Relaxed point defects in Ni3V2O8 (Cmce)

Each is one defect in a periodic cell, named by the atoms that it adds and removes. Nearby atoms may have rearranged, and its site needn't be the most stable one. Unless it was free, the lattice is the bulk crystal's, which may come from another functional.

One Ni vacancy (Ni17O48V12, net moment 8 μB), relaxed in r2SCAN+U:
77
Lattice="5.9195 0 8.2378 2.9598 5.7011 -8.2378 -2.9598 5.7011 8.2378" pbc="T T T"
O 2.961 5.632 -6.12
V 2.969 4.268 -5.101
O 1.569 7.063 -4.153
O 1.597 4.354 -4.107
Ni 5.909 5.704 -4.124
V 2.943 7.129 -3.154
O 5.952 5.659 -2.19
Ni 1.479 4.206 -2.059
Ni 4.448 4.21 -2.063
O 2.957 5.713 -2.041
O 2.973 2.884 -1.913
V 5.864 7.131 -1.007
O 1.717 1.413 0.027
O 4.505 4.337 0.001
O 1.354 4.36 0.002
Ni 2.949 5.701 -0.009
O 1.376 7.052 0.013
O 4.483 7.055 -0.005
O 1.713 9.979 0.03
V -0.024 4.285 0.976
V 5.896 4.253 0.989
O -0.006 2.818 1.855
O 2.972 8.514 1.93
Ni 1.454 1.444 2.007
O 2.937 5.692 2.024
Ni 7.419 7.12 1.986
Ni 4.453 7.176 2.046
O -0.081 5.739 2.126
O 5.924 5.699 2.084
Ni 1.476 7.186 2.065
O 2.935 2.838 2.222
O -0.079 8.462 2.196
O 5.95 8.546 2.223
V 2.942 4.283 3.138
O 4.439 1.318 4.117
O 1.377 1.365 4.107
O 4.342 4.345 4.106
O 1.556 4.36 4.12
Ni 5.93 5.705 4.108
O 1.572 7.071 4.119
O 4.353 7.052 4.1
O 4.568 10.044 4.099
O 1.455 10.066 4.1
Ni -0.009 5.718 4.155
V 2.973 7.131 5.088
O -0.024 2.869 6.01
O 5.904 2.872 6.012
O 3.002 8.58 6.002
O 5.922 5.722 6.138
Ni 1.461 4.224 6.19
Ni 4.431 4.219 6.157
O 0.003 5.687 6.156
O 2.963 5.719 6.2
Ni 4.471 9.966 6.223
O 2.936 2.885 6.313
Ni -1.496 4.279 6.267
O 5.917 8.607 6.375
V 0.055 7.135 7.267
V 5.924 7.132 7.254
O 4.201 1.422 8.219
O 4.532 4.342 8.22
Ni 2.972 5.719 8.221
O 4.545 7.05 8.243
O 4.217 10 8.219
O 1.445 4.353 8.259
O 1.454 7.066 8.266
V 0.054 4.27 9.25
O 3.057 5.757 10.247
O 3.03 8.472 10.195
Ni 1.477 7.2 10.303
Ni 4.437 7.163 10.315
O -0.018 5.739 10.418
V 3.004 4.281 11.385
O 4.359 4.325 12.387
O 4.318 7.035 12.36
V 2.918 7.106 13.345
O 2.941 5.736 14.377
